Relaxed crystal structures

Sr2P2S6 (P21/c), relaxed in r2SCAN+rVV10:
{"group": "P2_1/c", "cell": {"a": 6.643, "b": 7.561, "c": 11.367, "beta": 124.18}, "sites": [["Sr", "4e", 0.2074, 0.1115, 0.2491], ["P", "4e", 0.1282, 0.6083, 0.0657], ["S", "4e", 0.0952, 0.2008, 0.9435], ["S", "4e", 0.2828, 0.6905, 0.9639], ["S", "4e", 0.3597, 0.5044, 0.2605]]}

Ba2P2Se6 (P21/c), relaxed in r2SCAN+rVV10:
{"group": "P2_1/c", "cell": {"a": 7.035, "b": 7.862, "c": 12.435, "beta": 123.62}, "sites": [["Ba", "4e", 0.2093, 0.0925, 0.2498], ["P", "4e", 0.1054, 0.6116, 0.0599], ["Se", "4e", 0.1448, 0.2021, 0.963], ["Se", "4e", 0.2847, 0.7059, 0.9734], ["Se", "4e", 0.3257, 0.5172, 0.2571]]}

Ra2P2Se6 (P21/c), relaxed in r2SCAN+rVV10:
{"group": "P2_1/c", "cell": {"a": 7.158, "b": 7.737, "c": 12.772, "beta": 123.35}, "sites": [["Ra", "4e", 0.2213, 0.0749, 0.2525], ["P", "4e", 0.0915, 0.6173, 0.0571], ["Se", "4e", 0.1692, 0.2041, 0.9727], ["Se", "4e", 0.2772, 0.7181, 0.98], ["Se", "4e", 0.3016, 0.5309, 0.2515]]}

Mg2P2Se6 (P21/c), relaxed in r2SCAN+rVV10:
{"group": "P2_1/c", "cell": {"a": 6.385, "b": 7.062, "c": 11.686, "beta": 120.21}, "sites": [["Mg", "4e", 0.1842, 0.1079, 0.2511], ["P", "4e", 0.1332, 0.6123, 0.0581], ["Se", "4e", 0.0984, 0.1776, 0.9199], ["Se", "4e", 0.2624, 0.7131, 0.9287], ["Se", "4e", 0.4048, 0.4766, 0.2431]]}

Ra2P2Se6 (R-3m), relaxed in r2SCAN+rVV10:
{"group": "R-3m", "cell": {"a": 7.148, "c": 19.726}, "sites": [["Ra", "6c", 0, 0, 0.2537], ["P", "6c", 0, 0, 0.056], ["Se", "18h", 0.1686, 0.8314, 0.0861]]}

Ba2P2S6 (P21/c), relaxed in r2SCAN+rVV10:
{"group": "P2_1/c", "cell": {"a": 6.737, "b": 7.566, "c": 11.954, "beta": 123.17}, "sites": [["Ba", "4e", 0.2104, 0.0931, 0.2497], ["P", "4e", 0.1065, 0.6155, 0.0609], ["S", "4e", 0.1373, 0.2054, 0.9624], ["S", "4e", 0.283, 0.7025, 0.9785], ["S", "4e", 0.3133, 0.5267, 0.2507]]}

BaAsS3 (P21/c), relaxed in r2SCAN+rVV10:
{"group": "P2_1/c", "cell": {"a": 6.86, "b": 7.977, "c": 11.94, "beta": 123.68}, "sites": [["Ba", "4e", 0.1995, 0.1069, 0.2467], ["As", "4e", 0.1307, 0.6145, 0.0685], ["S", "4e", 0.111, 0.1974, 0.9498], ["S", "4e", 0.2979, 0.697, 0.9698], ["S", "4e", 0.3521, 0.5108, 0.2664]]}

RaAsS3 (P21/c), relaxed in r2SCAN+rVV10:
{"group": "P2_1/c", "cell": {"a": 6.965, "b": 7.902, "c": 12.301, "beta": 123.11}, "sites": [["Ra", "4e", 0.208, 0.0979, 0.2495], ["As", "4e", 0.117, 0.6203, 0.0649], ["S", "4e", 0.1331, 0.1972, 0.959], ["S", "4e", 0.2919, 0.7064, 0.9752], ["S", "4e", 0.3275, 0.5254, 0.2595]]}

RaAsS3 (R-3m), relaxed in r2SCAN+rVV10:
{"group": "R-3m", "cell": {"a": 6.937, "c": 19.767}, "sites": [["Ra", "6c", 0, 0, 0.2428], ["As", "6c", 0, 0, 0.4396], ["S", "18h", 0.1616, 0.8384, 0.0786]]}

RaAsS3 (C2/m), relaxed in r2SCAN+rVV10:
{"group": "C2/m", "cell": {"a": 11.994, "b": 6.925, "c": 7.895, "beta": 121.5}, "sites": [["Ra", "4i", 0.7781, 0, 0.2606], ["As", "4i", 0.084, 0, 0.1773], ["S", "4i", 0.2683, 0, 0.1935], ["S", "8j", 0.0492, 0.2523, 0.3003]]}

RaAsS3 (Cmc21), relaxed in r2SCAN+rVV10:
{"group": "Cmc2_1", "cell": {"a": 6.91, "b": 12.015, "c": 13.092}, "sites": [["Ra", "4a", 0, 0.8171, 0.1303], ["Ra", "4a", 0, 0.4543, 0.8831], ["As", "4a", 0, 0.1483, 0.1036], ["As", "4a", 0, 0.1162, 0.9198], ["S", "4a", 0, 0.3261, 0.1149], ["S", "4a", 0, 0.9384, 0.9034], ["S", "8b", 0.2646, 0.0663, 0.1461], ["S", "8b", 0.2521, 0.1959, 0.8591]]}
